Relaxed point defects in LaAlO3 (R-3c)

Each is one defect in a periodic cell, named by the atoms that it adds and removes. Nearby atoms may have rearranged, and its site needn't be the most stable one. Unless it was free, the lattice is the bulk crystal's, which may come from another functional.

One O vacancy (Al16La16O47), loosely relaxed in r2SCAN:
79
Lattice="-5.3682 3.0993 8.7401 -5.3682 -3.0993 -8.7401 0 -6.1987 8.7401" pbc="T T T"
La -5.347 -3.094 -5.458
O -5.534 -4.656 -3.271
O -3.961 -2.451 -3.292
O -6.642 -2.192 -3.267
Al -5.377 -3.103 -2.183
La -5.366 -6.204 -1.096
O -4.094 -4 -1.104
O -6.783 -3.739 -1.082
La -8.052 -1.556 -1.103
O -5.217 -1.551 -1.083
La -2.685 -1.546 -1.085
Al -2.686 -4.651 -0.001
O -5.533 -7.756 1.099
O -3.958 -5.563 1.077
O -6.637 -5.294 1.093
O -8.201 -3.106 1.099
La -5.366 -3.095 1.09
O -2.851 -3.104 1.099
O -6.654 -0.881 1.101
O -1.27 -0.925 1.078
O -9.331 -0.655 1.107
O -3.96 -0.647 1.096
Al -5.37 -6.196 2.178
Al -8.059 -1.565 2.176
Al -2.684 -1.548 2.187
O -4.086 -7.093 3.27
O -6.776 -6.828 3.292
La -8.055 -4.657 3.279
La -2.687 -4.654 3.269
O -5.214 -4.635 3.264
O -1.409 -2.463 3.268
O -6.781 -2.425 3.282
O -9.462 -2.185 3.29
O -4.096 -2.184 3.291
La -5.397 -0.002 3.274
O -2.514 0.004 3.271
Al -2.688 -7.733 4.38
Al -5.362 -3.098 4.376
Al -2.682 1.544 4.368
O -6.64 -4.02 5.442
O -1.269 -4.019 5.449
La -8.05 -1.54 5.447
O -6.649 0.873 5.447
O -8.219 -6.207 5.468
La -5.373 -6.206 5.464
O -2.836 -6.204 5.47
O -3.948 -3.756 5.46
O -9.321 -3.748 5.468
O -5.518 -1.569 5.486
La -2.687 -1.547 5.463
O -3.961 0.634 5.451
Al -8.052 -4.649 6.555
Al -2.678 -4.649 6.556
Al -5.365 -0.011 6.558
O -6.779 -5.558 7.637
O -1.416 -5.554 7.647
O -4.098 -5.289 7.646
O -7.883 -3.095 7.641
La -5.361 -3.096 7.65
O -2.52 -3.095 7.638
O -5.212 1.558 7.629
O -9.458 -5.291 7.667
O -4.097 -0.902 7.653
O -6.782 -0.628 7.665
Al -5.365 -6.19 8.739
Al -0.007 -6.198 8.738
Al -2.681 -1.553 8.738
La -2.688 -4.654 9.835
O -5.517 -4.642 9.822
O -3.947 -2.463 9.823
O -6.64 -2.192 9.845
La -5.366 -0.011 9.828
La -8.047 -4.66 9.856
Al -5.359 -3.102 10.92
O -4.095 -4.006 12.014
O -6.776 -3.759 12.025
O -5.204 -1.552 12.013
Al -5.368 -0.005 13.114
La -5.364 -3.098 14.207
